Relaxed point defects in Si2ON2 (Cmc21)

Each is one defect in a periodic cell, named by the atoms that it adds and removes. Nearby atoms may have rearranged, and its site needn't be the most stable one. Unless it was free, the lattice is the bulk crystal's, which may come from another functional.

One interstitial P atom (N32O16PSi32, charge +1), loosely relaxed in r2SCAN:
81
Lattice="8.8849 -5.5014 0 -8.8849 -5.5014 0 0 -5.5014 -9.7122" pbc="T T T"
Si -2.815 -12.924 -9.708
O -4.391 -12.625 -9.468
O 0.005 -9.831 -9.482
O 0.002 -15.533 -9.4
O 4.433 -12.662 -9.444
P 0.535 -13.367 -9.069
N -2.421 -14.426 -8.953
N 2.235 -14.326 -8.986
N -6.85 -11.698 -8.963
N 1.877 -11.721 -8.972
N 2.534 -8.964 -8.981
N -2.49 -8.938 -8.962
N -1.896 -11.681 -8.929
N 6.882 -11.697 -8.95
O -4.549 -9.355 -7.257
Si -2.949 -9.054 -7.307
Si 2.915 -9.088 -7.297
Si 6.066 -9.075 -7.282
Si -6.125 -9.048 -7.276
Si 1.571 -6.355 -7.3
Si -1.584 -6.348 -7.285
Si -1.626 -11.763 -7.224
Si 1.494 -11.822 -7.229
O 4.49 -9.395 -7.083
O -0.004 -6.711 -7.118
O -0.064 -11.795 -6.776
N -7 -10.32 -6.558
N 2.523 -7.572 -6.556
N -2.465 -13.077 -6.518
N 2.432 -13.064 -6.511
N -2.132 -10.299 -6.487
N 2.016 -10.322 -6.539
N 6.978 -10.326 -6.535
N -2.547 -7.562 -6.533
Si 1.554 -10.158 -4.89
Si -1.6 -10.147 -4.859
Si -6.034 -7.41 -4.852
Si -2.891 -7.411 -4.852
Si 2.891 -7.422 -4.884
Si -1.569 -4.672 -4.857
Si 1.561 -4.668 -4.87
Si 6.031 -7.419 -4.849
O -0.018 -9.796 -4.679
O -4.466 -7.085 -4.615
O 4.457 -7.098 -4.622
O 0 -4.345 -4.582
N -1.933 -11.671 -4.1
N 1.911 -11.674 -4.118
N -6.379 -8.936 -4.118
N -2.505 -8.909 -4.085
N 2.501 -8.931 -4.131
N 6.392 -8.933 -4.102
N -1.963 -6.173 -4.109
N 1.965 -6.175 -4.148
Si 2.892 -9.084 -2.477
Si -7.316 -6.346 -2.454
Si 1.586 -6.319 -2.489
Si 2.893 -3.582 -2.45
Si -2.854 -9.067 -2.42
Si -1.562 -6.325 -2.447
Si 7.317 -6.332 -2.435
Si -2.863 -3.589 -2.435
O 0.019 -6.627 -2.267
O 0.003 -12.161 -2.156
O -4.426 -9.398 -2.165
O 4.448 -9.428 -2.178
N 2.565 -7.542 -1.755
N -1.933 -10.322 -1.673
N 1.951 -10.321 -1.707
N -6.368 -7.572 -1.691
N -2.459 -7.566 -1.664
N 6.379 -7.571 -1.683
N -1.938 -4.825 -1.67
N 1.964 -4.827 -1.692
Si 2.903 -7.383 -0.103
Si -7.312 -4.787 -0.066
Si -1.569 -4.668 -0.002
Si 7.271 -4.722 -0.003
Si 1.56 -4.639 -0.041
Si 2.933 -1.953 -0.025
Si -2.862 -1.947 -0.014

One interstitial P atom (N32O16PSi32, charge +3), loosely relaxed in r2SCAN:
81
Lattice="8.8849 -5.5014 0 -8.8849 -5.5014 0 0 -5.5014 -9.7122" pbc="T T T"
O 0.004 -15.959 -9.482
O -4.394 -12.595 -9.422
O 4.406 -12.6 -9.42
O 0.003 -9.788 -9.435
P 0.017 -6.717 -9.212
N -6.902 -11.719 -8.96
N 6.905 -11.724 -8.96
N -2.404 -14.397 -8.928
N 2.407 -14.387 -8.926
N -1.904 -11.666 -8.946
N 1.921 -11.656 -8.944
N -2.497 -8.932 -8.95
N 2.5 -8.92 -8.948
O 0.007 -6.623 -7.485
Si -1.552 -11.806 -7.265
Si 1.564 -11.798 -7.264
Si -2.886 -9.104 -7.279
Si 2.894 -9.096 -7.278
Si -6.03 -9.02 -7.253
Si 6.038 -9.028 -7.254
Si -1.748 -6.298 -7.223
Si 1.757 -6.289 -7.218
O -4.469 -9.405 -7.083
O 4.474 -9.404 -7.084
O 0.007 -12.149 -7.001
N -2.494 -13.04 -6.516
N 2.51 -13.03 -6.516
N -6.96 -10.287 -6.51
N -1.941 -10.301 -6.517
N 1.946 -10.291 -6.517
N 6.965 -10.297 -6.511
N -2.509 -7.583 -6.496
N 2.523 -7.573 -6.495
Si -1.56 -10.147 -4.847
Si 1.569 -10.138 -4.846
Si -6.01 -7.389 -4.843
Si -2.885 -7.411 -4.807
Si 2.899 -7.403 -4.806
Si 6.023 -7.397 -4.844
Si -1.565 -4.65 -4.813
Si 1.572 -4.642 -4.811
O 0.004 -9.786 -4.596
O -4.444 -7.051 -4.584
O 4.459 -7.049 -4.585
O 0.003 -4.315 -4.601
N -1.91 -11.671 -4.105
N 1.928 -11.66 -4.104
N -6.371 -8.908 -4.098
N -2.522 -8.93 -4.094
N 2.529 -8.919 -4.092
N 6.375 -8.919 -4.099
N -1.918 -6.178 -4.1
N 1.934 -6.168 -4.098
Si -2.906 -9.049 -2.436
Si 2.915 -9.042 -2.434
Si -7.293 -6.309 -2.449
Si -1.551 -6.325 -2.422
Si 1.563 -6.317 -2.421
Si 7.304 -6.318 -2.448
Si -2.852 -3.584 -2.429
Si 2.86 -3.576 -2.429
O 0.007 -6.679 -2.157
O 0.006 -12.073 -2.125
O -4.46 -9.38 -2.13
O 4.466 -9.383 -2.129
N -1.982 -10.308 -1.681
N 1.985 -10.299 -1.68
N -6.39 -7.552 -1.667
N -2.494 -7.559 -1.669
N 6.401 -7.562 -1.668
N 2.508 -7.55 -1.669
N -1.919 -4.812 -1.671
N 1.925 -4.802 -1.671
Si -2.815 -7.38 -0.002
Si 2.827 -7.373 -0.001
Si -7.163 -4.655 -0.041
Si -1.551 -4.665 -0.001
Si 1.559 -4.658 -0.001
Si 7.165 -4.667 -0.041
Si -2.96 -1.997 -0.036
Si 2.973 -1.99 -0.037

One interstitial P atom (N32O16PSi32, charge -2, atomic moments summing to 0.6 μB), loosely relaxed in r2SCAN:
81
Lattice="8.8849 -5.5014 0 -8.8849 -5.5014 0 0 -5.5014 -9.7122" pbc="T T T"
Si -2.952 -12.949 -9.703
Si 2.955 -12.949 -9.704
Si -1.579 -10.214 -9.686
Si 1.581 -10.214 -9.686
Si -2.806 -7.412 -9.707
Si 2.809 -7.412 -9.707
Si -7.437 -10.09 -9.632
Si 7.44 -10.09 -9.633
O -4.509 -12.52 -9.488
O 4.512 -12.518 -9.491
O 0.001 -9.911 -9.424
N -7.043 -11.715 -8.968
N 7.045 -11.714 -8.967
N -6.176 -8.977 -8.999
N -2.493 -8.953 -8.952
N 2.495 -8.953 -8.952
N 6.18 -8.978 -8.998
N -1.97 -11.727 -8.94
N 1.973 -11.728 -8.94
P 0.003 -14.911 -7.975
Si -1.579 -11.844 -7.267
Si 1.581 -11.844 -7.268
Si -5.987 -9.095 -7.292
Si -2.848 -9.071 -7.271
Si 2.85 -9.071 -7.271
Si 5.989 -9.096 -7.291
Si -1.535 -6.304 -7.284
Si 1.537 -6.303 -7.285
O 0.001 -11.986 -6.963
O -4.41 -9.342 -6.983
O 4.412 -9.343 -6.984
O 0.001 -6.695 -6.865
N -2.472 -13.099 -6.514
N 2.475 -13.099 -6.514
N -6.745 -10.406 -6.453
N 6.748 -10.405 -6.452
N -1.983 -10.341 -6.509
N 1.985 -10.342 -6.509
N -2.454 -7.585 -6.517
N 2.457 -7.584 -6.517
Si -2.864 -7.451 -4.853
Si 2.867 -7.451 -4.854
Si -1.58 -10.193 -4.843
Si 1.583 -10.193 -4.843
Si -6.033 -7.451 -4.844
Si 6.036 -7.451 -4.843
Si -1.597 -4.723 -4.85
Si 1.6 -4.723 -4.85
O 0.002 -4.445 -4.688
O 0.001 -9.872 -4.626
O -4.449 -7.151 -4.621
O 4.452 -7.151 -4.622
N -1.957 -11.696 -4.084
N 1.96 -11.696 -4.084
N -2.495 -8.955 -4.075
N 2.499 -8.954 -4.076
N -6.447 -8.943 -4.078
N 6.45 -8.943 -4.077
N -1.961 -6.214 -4.061
N 1.964 -6.214 -4.061
Si -2.907 -9.125 -2.395
Si 2.909 -9.124 -2.395
Si -1.578 -6.382 -2.399
Si 1.579 -6.382 -2.399
Si -7.291 -6.298 -2.393
Si 7.295 -6.299 -2.392
Si -2.807 -3.593 -2.413
Si 2.809 -3.593 -2.413
O 0.002 -12.076 -2.211
O -4.503 -9.381 -2.221
O 4.505 -9.38 -2.22
O 0.001 -6.7 -2.174
N -6.462 -7.615 -1.654
N -2.535 -7.594 -1.656
N 2.536 -7.594 -1.657
N 6.466 -7.616 -1.653
N -1.922 -4.86 -1.65
N 1.924 -4.86 -1.651
N -2.129 -10.398 -1.607
N 2.131 -10.398 -1.608
O 0.002 -9.615 -0.689

One interstitial P atom (N32O16PSi32, atomic moments summing to 0.6 μB), loosely relaxed in r2SCAN:
81
Lattice="8.8849 -5.5014 0 -8.8849 -5.5014 0 0 -5.5014 -9.7122" pbc="T T T"
O -4.51 -12.501 -9.576
O 4.51 -12.501 -9.578
P -0.001 -14.683 -9.435
O -0.001 -9.907 -9.447
N -1.946 -11.758 -8.969
N 1.948 -11.755 -8.967
N -6.943 -11.707 -8.981
N 6.943 -11.708 -8.982
N -6.06 -8.982 -8.978
N -2.517 -8.982 -8.973
N 2.515 -8.979 -8.971
N 6.058 -8.986 -8.98
O -0.007 -14.267 -7.966
Si -1.567 -11.862 -7.286
Si 1.569 -11.859 -7.285
Si -5.947 -9.096 -7.268
Si -2.854 -9.1 -7.283
Si 2.853 -9.097 -7.281
Si 5.947 -9.097 -7.269
Si -1.578 -6.33 -7.306
Si 1.576 -6.328 -7.306
O -0.001 -6.625 -7.07
O 0.001 -11.997 -6.936
O -4.399 -9.408 -6.914
O 4.398 -9.403 -6.913
N -2.476 -7.584 -6.554
N 2.473 -7.582 -6.553
N -2.5 -13.097 -6.548
N 2.502 -13.095 -6.547
N -6.879 -10.352 -6.546
N 6.875 -10.354 -6.547
N -1.955 -10.346 -6.547
N 1.956 -10.344 -6.546
Si -1.567 -10.196 -4.886
Si 1.568 -10.194 -4.885
Si 6.027 -7.45 -4.877
Si -6.027 -7.449 -4.876
Si -2.878 -7.444 -4.888
Si 2.878 -7.442 -4.888
Si -1.578 -4.711 -4.893
Si 1.576 -4.709 -4.892
O -0.001 -4.418 -4.671
O 0 -9.846 -4.624
O -4.452 -7.134 -4.627
O 4.452 -7.131 -4.629
N -1.932 -11.711 -4.134
N 1.933 -11.708 -4.132
N -6.433 -8.952 -4.124
N -2.509 -8.957 -4.137
N 2.509 -8.954 -4.135
N 6.429 -8.954 -4.125
N -1.96 -6.21 -4.117
N 1.96 -6.208 -4.116
Si -2.946 -9.093 -2.489
Si 2.944 -9.091 -2.487
Si -1.573 -6.387 -2.45
Si -7.3 -6.336 -2.46
Si 7.299 -6.338 -2.461
Si -2.796 -3.614 -2.456
Si 2.793 -3.612 -2.455
Si 1.572 -6.385 -2.449
O -0.001 -11.995 -2.183
O -4.514 -9.375 -2.233
O 4.512 -9.375 -2.23
O -0.001 -6.735 -2.232
N -2.139 -10.392 -1.721
N 2.136 -10.39 -1.72
N -6.49 -7.632 -1.686
N -2.517 -7.616 -1.688
N 2.516 -7.614 -1.687
N 6.49 -7.634 -1.686
N -1.921 -4.878 -1.683
N 1.919 -4.876 -1.682
Si -7.006 -4.68 -0.052
Si 7.005 -4.683 -0.055
Si -2.957 -7.434 -0.027
Si 2.957 -7.432 -0.026
Si -1.574 -4.733 -0.004
Si 1.573 -4.731 -0.002
Si -2.83 -1.969 -0.036
Si 2.83 -1.968 -0.036

One interstitial P atom (N32O16PSi32, charge +2, atomic moments summing to 0.6 μB), loosely relaxed in r2SCAN:
81
Lattice="8.8849 -5.5014 0 -8.8849 -5.5014 0 0 -5.5014 -9.7122" pbc="T T T"
O 0.008 -15.416 -9.473
O -4.421 -12.632 -9.458
O -0.009 -9.851 -9.465
O 4.465 -12.642 -9.422
P 0.509 -13.466 -9.133
N -2.431 -14.424 -8.955
N 2.187 -14.306 -8.98
N 1.851 -11.751 -8.964
N -6.882 -11.707 -8.953
N -1.927 -11.687 -8.953
N 6.934 -11.697 -8.96
N 2.514 -8.968 -8.965
N -2.485 -8.939 -8.974
Si -1.625 -11.781 -7.258
O -4.537 -9.373 -7.278
Si -2.926 -9.062 -7.319
Si 2.916 -9.057 -7.288
Si 6.055 -9.077 -7.279
Si -6.105 -9.048 -7.253
Si -1.578 -6.346 -7.279
Si 1.567 -6.347 -7.277
Si 1.568 -11.756 -7.199
O 4.48 -9.405 -7.079
O -0.001 -6.701 -7.083
O -0.021 -11.974 -6.962
N -2.476 -13.072 -6.526
N 2.458 -13.046 -6.518
N -7.004 -10.304 -6.549
N -2.061 -10.302 -6.514
N 1.995 -10.276 -6.516
N 6.976 -10.323 -6.538
N -2.548 -7.566 -6.545
N 2.536 -7.549 -6.542
Si -1.596 -10.154 -4.862
Si 1.56 -10.139 -4.852
Si -2.883 -7.415 -4.861
Si 2.894 -7.405 -4.866
Si 6.026 -7.419 -4.853
Si -1.572 -4.671 -4.857
Si 1.55 -4.657 -4.855
Si -6.019 -7.406 -4.841
O -0.015 -9.811 -4.664
O -4.454 -7.075 -4.614
O 4.457 -7.077 -4.603
O -0.008 -4.326 -4.578
N -1.921 -11.679 -4.112
N 1.921 -11.669 -4.118
N -6.38 -8.929 -4.114
N -2.518 -8.922 -4.103
N 2.505 -8.914 -4.108
N 6.374 -8.938 -4.111
N -1.938 -6.187 -4.116
N 1.946 -6.171 -4.13
Si 2.903 -9.077 -2.459
Si -7.311 -6.352 -2.456
Si 1.569 -6.317 -2.471
Si -2.874 -9.073 -2.437
Si -1.569 -6.332 -2.447
Si 7.321 -6.329 -2.446
Si -2.857 -3.583 -2.44
Si 2.884 -3.588 -2.444
O -4.439 -9.412 -2.165
O 4.454 -9.398 -2.151
O 0.01 -6.66 -2.193
O 0.008 -12.132 -2.148
N -1.949 -10.322 -1.685
N 1.98 -10.332 -1.702
N -6.382 -7.581 -1.685
N -2.481 -7.572 -1.674
N 6.393 -7.569 -1.688
N 2.53 -7.549 -1.709
N -1.935 -4.826 -1.685
N 1.954 -4.831 -1.677
Si 2.944 -7.352 -0.083
Si -7.294 -4.813 -0.074
Si -2.851 -7.423 -0.009
Si -1.58 -4.677 -0.016
Si 7.243 -4.715 -0.021
Si 1.542 -4.641 -0.029
Si 2.908 -1.966 -0.022
Si -2.828 -1.946 -0.02

One interstitial Al atom (AlN32O16Si32, charge +3), loosely relaxed in r2SCAN:
81
Lattice="8.8849 -5.5014 0 -8.8849 -5.5014 0 0 -5.5014 -9.7122" pbc="T T T"
Si -7.3 -10.158 -9.681
Si 7.287 -10.157 -9.682
O -0.007 -9.83 -9.484
O -4.447 -12.575 -9.446
O 4.433 -12.573 -9.445
O -0.007 -15.266 -9.034
N -2.527 -14.401 -8.965
N 2.516 -14.402 -8.966
N -6.954 -11.684 -8.977
N -1.926 -11.684 -8.976
N 1.91 -11.686 -8.976
N 6.939 -11.682 -8.977
N -2.501 -8.93 -8.963
N 2.487 -8.931 -8.963
Si -1.602 -11.888 -7.316
Si 1.585 -11.888 -7.316
Si -2.811 -9.111 -7.291
Si 2.797 -9.112 -7.291
Si -5.896 -9.042 -7.327
Si 5.882 -9.041 -7.327
Si -1.583 -6.366 -7.325
Si 1.568 -6.366 -7.326
O -0.008 -12.681 -7.126
Al -0.007 -14.72 -7.041
O -4.388 -9.493 -7
O 4.374 -9.494 -7.003
O -0.008 -6.586 -7.026
N -7.1 -10.187 -6.65
N -1.827 -10.357 -6.553
N 1.812 -10.357 -6.554
N 7.086 -10.186 -6.649
N -2.568 -13.073 -6.528
N 2.551 -13.074 -6.529
N -2.498 -7.566 -6.539
N 2.484 -7.567 -6.54
O -0.007 -4.112 -4.997
Si -2.837 -7.424 -4.854
Si 2.822 -7.425 -4.855
Si -1.623 -4.622 -4.861
Si 1.609 -4.622 -4.862
Si -1.56 -10.19 -4.844
Si 1.544 -10.191 -4.844
Si -5.966 -7.391 -4.836
Si 5.95 -7.391 -4.834
O -4.399 -7.06 -4.604
O 4.383 -7.062 -4.601
O -0.007 -9.875 -4.543
N -1.879 -6.148 -4.152
N 1.863 -6.148 -4.153
N -1.97 -11.685 -4.092
N 1.954 -11.687 -4.092
N -6.345 -8.926 -4.112
N -2.482 -8.933 -4.115
N 2.467 -8.934 -4.116
N 6.333 -8.925 -4.112
Si -2.837 -9.076 -2.433
Si 2.822 -9.078 -2.434
Si -7.333 -6.341 -2.418
Si -1.572 -6.303 -2.441
Si 1.558 -6.304 -2.442
Si 7.317 -6.341 -2.418
Si -2.931 -3.577 -2.42
Si 2.916 -3.577 -2.42
O -0.008 -12.224 -2.192
O -4.403 -9.432 -2.175
O 4.387 -9.433 -2.177
O -0.007 -6.626 -2.184
N -1.846 -10.288 -1.653
N 1.831 -10.288 -1.653
N -6.357 -7.559 -1.685
N 6.34 -7.558 -1.685
N -2.508 -7.545 -1.706
N 2.494 -7.546 -1.707
N -1.964 -4.801 -1.693
N 1.949 -4.802 -1.694
Si -2.889 -7.385 -0.043
Si 2.875 -7.385 -0.044
Si -1.571 -4.657 -0.023
Si 1.556 -4.658 -0.023
Si -2.894 -1.925 -0.014
Si 2.879 -1.926 -0.014

One interstitial Al atom (AlN32O16Si32, charge +1), loosely relaxed in r2SCAN:
81
Lattice="8.8849 -5.5014 0 -8.8849 -5.5014 0 0 -5.5014 -9.7122" pbc="T T T"
O -0.015 -15.449 -9.455
O -4.431 -12.635 -9.461
O 4.404 -12.643 -9.457
O -0.012 -9.831 -9.478
N -2.476 -14.461 -8.965
N 2.44 -14.456 -8.963
N -6.918 -11.714 -8.968
N -1.926 -11.703 -8.957
N 1.904 -11.697 -8.956
N 6.892 -11.718 -8.968
N -2.522 -8.958 -8.966
N 2.498 -8.952 -8.965
Al -0.012 -14.374 -7.582
Si -1.604 -11.783 -7.271
Si 1.579 -11.778 -7.271
Si -6.021 -9.079 -7.294
Si -2.9 -9.081 -7.295
Si 2.874 -9.077 -7.293
Si 5.994 -9.082 -7.293
Si -1.604 -6.368 -7.301
Si 1.575 -6.364 -7.302
O -4.47 -9.403 -7.06
O 4.442 -9.401 -7.051
O -0.014 -6.638 -7.087
O -0.013 -11.883 -6.913
N -2.488 -13.078 -6.539
N 2.463 -13.074 -6.54
N -6.96 -10.333 -6.547
N -2.033 -10.315 -6.51
N 2.001 -10.31 -6.511
N 6.927 -10.339 -6.546
N -2.52 -7.582 -6.532
N 2.493 -7.576 -6.533
Si -1.588 -10.178 -4.859
Si 1.56 -10.174 -4.859
Si -6.035 -7.43 -4.86
Si -2.89 -7.441 -4.857
Si 2.865 -7.437 -4.858
Si 6.009 -7.433 -4.86
Si -1.597 -4.698 -4.851
Si 1.569 -4.694 -4.85
O -0.014 -4.363 -4.659
O -0.014 -9.838 -4.64
O -4.462 -7.109 -4.624
O 4.437 -7.107 -4.625
N -1.942 -11.701 -4.114
N 1.918 -11.697 -4.114
N 6.371 -8.952 -4.112
N -6.401 -8.947 -4.111
N -2.514 -8.943 -4.101
N 2.486 -8.938 -4.101
N -1.96 -6.201 -4.106
N 1.936 -6.197 -4.107
Si -2.886 -9.094 -2.438
Si 2.859 -9.091 -2.438
Si -7.329 -6.358 -2.446
Si 7.301 -6.363 -2.445
Si -1.583 -6.348 -2.433
Si 1.558 -6.344 -2.434
Si -2.889 -3.602 -2.437
Si 2.862 -3.599 -2.437
O -0.014 -12.182 -2.174
O -4.454 -9.426 -2.183
O 4.425 -9.428 -2.182
O -0.012 -6.67 -2.19
N -1.961 -10.348 -1.696
N 1.929 -10.342 -1.698
N -6.387 -7.586 -1.688
N -2.499 -7.593 -1.675
N 2.476 -7.588 -1.676
N 6.36 -7.59 -1.686
N -1.959 -4.839 -1.68
N 1.931 -4.835 -1.679
Si -2.859 -7.435 -0.008
Si 2.831 -7.432 -0.008
Si -7.284 -4.737 -0.041
Si -1.578 -4.681 -0.01
Si 1.554 -4.676 -0.01
Si 7.254 -4.739 -0.04
Si -2.911 -1.96 -0.017
Si 2.885 -1.955 -0.02

One interstitial Al atom (AlN32O16Si32, charge -1), loosely relaxed in r2SCAN:
81
Lattice="8.8849 -5.5014 0 -8.8849 -5.5014 0 0 -5.5014 -9.7122" pbc="T T T"
Si -7.299 -10.227 -9.71
Si 7.291 -10.227 -9.708
O -4.404 -12.614 -9.484
O 4.397 -12.616 -9.479
O -0.004 -9.809 -9.53
O -0.004 -15.689 -9.389
Al -0.001 -12.881 -9.162
N -2.496 -14.458 -8.969
N 2.484 -14.456 -8.97
N -1.887 -11.69 -8.968
N 1.877 -11.69 -8.974
N -2.535 -8.955 -8.967
N 2.528 -8.955 -8.968
N -6.854 -11.707 -8.949
N 6.847 -11.707 -8.949
Si -6.042 -9.062 -7.285
Si -2.867 -9.118 -7.281
Si 2.857 -9.12 -7.28
Si 6.032 -9.065 -7.284
Si -1.588 -6.35 -7.301
Si 1.58 -6.349 -7.301
Si -1.231 -11.873 -7.148
Si 1.216 -11.875 -7.148
O -0.004 -6.669 -7.105
O -4.461 -9.366 -7.028
O 4.45 -9.371 -7.024
N 1.886 -10.325 -6.55
N -2.396 -13.084 -6.546
N 2.384 -13.081 -6.546
N -6.944 -10.337 -6.546
N -1.9 -10.323 -6.548
N 6.936 -10.338 -6.545
N -2.487 -7.595 -6.541
N 2.479 -7.594 -6.542
O -0.009 -11.968 -5.934
Si -1.534 -10.182 -4.868
Si 1.523 -10.18 -4.869
Si -6.063 -7.416 -4.891
Si -2.893 -7.446 -4.884
Si 2.884 -7.448 -4.884
Si 6.055 -7.418 -4.89
Si -1.584 -4.685 -4.876
Si 1.577 -4.684 -4.876
O -4.473 -7.136 -4.693
O 4.464 -7.143 -4.692
O -0.003 -4.414 -4.62
O -0.006 -9.742 -4.493
N -2.002 -11.656 -4.076
N 1.991 -11.654 -4.077
N -6.418 -8.926 -4.111
N -2.507 -8.941 -4.119
N 2.494 -8.941 -4.119
N 6.412 -8.928 -4.109
N -2.005 -6.181 -4.122
N 2 -6.179 -4.122
Si -1.598 -6.32 -2.464
Si 1.592 -6.319 -2.466
Si -2.86 -9.085 -2.449
Si 2.852 -9.085 -2.449
Si -7.311 -6.331 -2.435
Si 7.3 -6.331 -2.434
Si -2.879 -3.575 -2.448
Si 2.871 -3.572 -2.448
O -0.003 -6.586 -2.303
O -0.005 -12.171 -2.214
O -4.44 -9.398 -2.205
O 4.431 -9.401 -2.208
N -1.943 -10.322 -1.669
N 1.934 -10.322 -1.671
N -6.384 -7.574 -1.673
N -2.497 -7.569 -1.696
N 2.491 -7.568 -1.696
N 6.374 -7.576 -1.672
N -1.969 -4.821 -1.687
N 1.959 -4.819 -1.69
Si -2.834 -7.428 -0.007
Si 2.827 -7.427 -0.009
Si -1.588 -4.665 -0.013
Si 1.58 -4.664 -0.015
Si -2.918 -1.946 -0.004
Si 2.911 -1.945 -0.005

One interstitial Al atom (AlN32O16Si32, charge -3), loosely relaxed in r2SCAN:
81
Lattice="8.8849 -5.5014 0 -8.8849 -5.5014 0 0 -5.5014 -9.7122" pbc="T T T"
Si -1.602 -10.204 -9.676
Si 1.576 -10.203 -9.677
Si -2.809 -7.389 -9.708
Si 2.79 -7.39 -9.708
Si -7.365 -10.037 -9.616
Si 7.374 -10.043 -9.601
O -4.543 -12.441 -9.52
O 4.527 -12.418 -9.528
O -0.012 -9.903 -9.428
N -6.04 -8.967 -9.111
N 6.045 -8.971 -9.095
N -7.063 -11.678 -8.962
N -1.996 -11.712 -8.964
N 1.975 -11.712 -8.963
N 7.05 -11.687 -8.96
N -2.516 -8.929 -8.961
N 2.486 -8.927 -8.959
Al 0 -14.297 -8.032
Si -6.093 -9.085 -7.358
Si -1.448 -12.02 -7.29
Si 1.443 -12.003 -7.283
Si -2.903 -9.127 -7.278
Si 2.874 -9.119 -7.278
Si 6.054 -9.089 -7.347
Si -1.567 -6.319 -7.269
Si 1.548 -6.314 -7.269
O -4.477 -9.352 -7.033
O 4.446 -9.352 -7.031
O -0.009 -6.627 -6.902
N -2.013 -10.394 -6.561
N 1.994 -10.388 -6.56
N -2.553 -13.098 -6.496
N 2.54 -13.092 -6.498
O -0.005 -11.8 -6.468
N -2.468 -7.613 -6.525
N 2.449 -7.607 -6.525
N -6.758 -10.422 -6.44
N 6.741 -10.42 -6.444
Si -1.572 -10.216 -4.913
Si 1.555 -10.215 -4.91
Si -2.848 -7.463 -4.853
Si 2.833 -7.459 -4.855
Si -1.61 -4.709 -4.852
Si 1.596 -4.708 -4.85
Si -6.002 -7.442 -4.844
Si 5.99 -7.44 -4.842
O -0.007 -4.381 -4.729
O -0.008 -9.83 -4.607
O -4.422 -7.146 -4.562
O 4.408 -7.145 -4.566
N -1.981 -11.69 -4.085
N 1.968 -11.691 -4.089
N -2.485 -8.97 -4.095
N 2.471 -8.968 -4.099
N -6.437 -8.938 -4.072
N 6.424 -8.939 -4.073
N -1.93 -6.214 -4.072
N 1.914 -6.214 -4.071
Si -2.888 -9.113 -2.416
Si 2.877 -9.109 -2.421
Si -1.584 -6.357 -2.401
Si 1.566 -6.355 -2.402
Si -7.303 -6.288 -2.413
Si 7.293 -6.286 -2.409
Si -2.836 -3.578 -2.411
Si 2.824 -3.581 -2.41
O -0.005 -12.089 -2.21
O -4.485 -9.396 -2.224
O 4.472 -9.39 -2.229
O -0.009 -6.671 -2.144
N -6.456 -7.59 -1.663
N -2.56 -7.566 -1.691
N 2.544 -7.563 -1.696
N 6.444 -7.589 -1.662
N -1.938 -4.835 -1.655
N 1.919 -4.835 -1.654
N 2.033 -10.352 -1.622
N -2.035 -10.349 -1.613
O 0.005 -9.376 -0.431
Si -2.995 -7.405 -0.023
Si 2.983 -7.398 -0.03

One interstitial Al atom (AlN32O16Si32, charge -2, atomic moments summing to 0.3 μB), loosely relaxed in r2SCAN:
81
Lattice="8.8849 -5.5014 0 -8.8849 -5.5014 0 0 -5.5014 -9.7122" pbc="T T T"
Si -7.3 -10.223 -9.706
Si 7.292 -10.222 -9.706
Si -2.918 -7.458 -9.708
Si 2.909 -7.459 -9.71
O -0.004 -9.759 -9.601
O -4.405 -12.636 -9.492
O 4.396 -12.636 -9.488
O -0.004 -15.745 -9.375
Al -0.004 -12.975 -9.133
N -2.493 -14.455 -8.971
N 2.484 -14.456 -8.972
N -1.896 -11.691 -8.964
N 1.886 -11.692 -8.966
N -2.528 -8.963 -8.96
N 2.52 -8.964 -8.961
N -6.841 -11.706 -8.946
N 6.833 -11.705 -8.946
Si -2.87 -9.124 -7.272
Si 2.86 -9.125 -7.272
Si -6.058 -9.036 -7.282
Si 6.048 -9.035 -7.281
Si -1.592 -6.345 -7.301
Si 1.583 -6.346 -7.302
Si -1.156 -11.847 -7.172
Si 1.145 -11.848 -7.172
O -0.005 -6.668 -7.107
O -4.472 -9.349 -7.032
O 4.462 -9.35 -7.032
N -2.383 -13.059 -6.546
N 2.373 -13.06 -6.547
N -6.946 -10.331 -6.55
N -1.923 -10.321 -6.525
N 1.913 -10.323 -6.525
N 6.937 -10.33 -6.549
N -2.492 -7.589 -6.54
N 2.483 -7.59 -6.541
O -0.006 -11.986 -5.865
Si -1.531 -10.188 -4.867
Si 1.521 -10.188 -4.867
Si -6.076 -7.409 -4.901
Si -2.901 -7.447 -4.883
Si 2.891 -7.448 -4.884
Si 6.068 -7.409 -4.9
Si -1.586 -4.683 -4.88
Si 1.579 -4.683 -4.88
O 4.472 -7.15 -4.689
O -4.481 -7.148 -4.689
O -0.004 -4.427 -4.622
O -0.005 -9.737 -4.476
N -2.013 -11.648 -4.059
N 2.003 -11.65 -4.06
N -6.43 -8.92 -4.11
N -2.5 -8.936 -4.115
N 2.49 -8.937 -4.115
N 6.423 -8.92 -4.109
N -2.029 -6.17 -4.127
N 2.022 -6.171 -4.127
Si -2.865 -9.082 -2.451
Si 2.856 -9.083 -2.451
Si -1.599 -6.325 -2.473
Si 1.591 -6.325 -2.474
O -0.004 -6.589 -2.402
Si -7.307 -6.331 -2.427
Si 7.297 -6.33 -2.426
Si -2.871 -3.578 -2.449
Si 2.862 -3.579 -2.449
O -0.005 -12.163 -2.207
O -4.445 -9.405 -2.215
O 4.436 -9.406 -2.215
N -1.948 -10.32 -1.665
N 1.938 -10.321 -1.666
N -6.391 -7.582 -1.666
N -2.514 -7.564 -1.708
N 2.506 -7.564 -1.708
N 6.38 -7.582 -1.665
N -1.971 -4.83 -1.689
N 1.962 -4.831 -1.689
Si -2.824 -7.423 -0.011
Si 2.815 -7.423 -0.012
Si -1.576 -4.68 -0.008
Si 1.568 -4.68 -0.008
